Relaxed structures: Cu9In4 with Fe on 4 of 36 Cu sites

The cell and atoms relaxed within their starting symmetry. The learned potential PET-MAD chose the sites of any additives.

The crystal (Cu32Fe4In16), relaxed in r2SCAN:
{"group": "Cm", "cell": {"a": 12.907, "b": 12.842, "c": 9.159, "beta": 90.03}, "sites": [["Cu", "2a", 0.0973, 0.5, 0.5916], ["Cu", "2a", 0.1628, 0, 0.8358], ["Cu", "2a", 0.1685, 0.5, 0.3274], ["Cu", "2a", 0.1716, 0.5, 0.0234], ["Cu", "2a", 0.3233, 0, 0.0245], ["Cu", "2a", 0.3287, 0, 0.3298], ["Cu", "2a", 0.4022, 0, 0.5936], ["Cu", "2a", 0.4935, 0.5, 0.3645], ["Cu", "2a", 0.4988, 0, 0.1467], ["Cu", "2a", 0.4998, 0, 0.8426], ["Cu", "4b", 0.0013, 0.3314, 0.668], ["Cu", "4b", 0.0037, 0.3344, 0.9706], ["Cu", "4b", 0.1474, 0.1752, 0.6751], ["Cu", "4b", 0.1737, 0.3232, 0.5003], ["Cu", "4b", 0.1822, 0.1525, 0.3293], ["Cu", "4b", 0.1827, 0.173, 0.0029], ["Cu", "4b", 0.3157, 0.3254, 0.0041], ["Cu", "4b", 0.3201, 0.3457, 0.3299], ["Cu", "4b", 0.3259, 0.1754, 0.5027], ["Cu", "4b", 0.3549, 0.3253, 0.6696], ["Cu", "4b", 0.4991, 0.0981, 0.3988], ["Fe", "2a", 0.3452, 0.5, 0.8305], ["Fe", "2a", 0.4937, 0.5, 0.6566], ["Fe", "4b", 0.4991, 0.3351, 0.1669], ["In", "2a", 0.1329, 0, 0.1449], ["In", "2a", 0.1888, 0, 0.5351], ["In", "2a", 0.306, 0.5, 0.5314], ["In", "2a", 0.3616, 0.5, 0.1421], ["In", "4b", 0, 0.1414, 0.873], ["In", "4b", 0.0016, 0.1916, 0.4623], ["In", "4b", 0.1357, 0.3268, 0.1899], ["In", "4b", 0.1756, 0.365, 0.8025], ["In", "4b", 0.3287, 0.1382, 0.8066], ["In", "4b", 0.3653, 0.1717, 0.1872]]}
